Relaxed crystal structures

CuCd2AlS4 (I-4), relaxed in r2SCAN:
{"group": "I-4", "cell": {"a": 5.61, "c": 10.958}, "sites": [["Cu", "2a", 0, 0, 0], ["Cd", "2b", 0, 0, 0.5], ["Cd", "2c", 0, 0.5, 0.25], ["Al", "2d", 0, 0.5, 0.75], ["S", "8g", 0.2109, 0.2545, 0.8738]]}
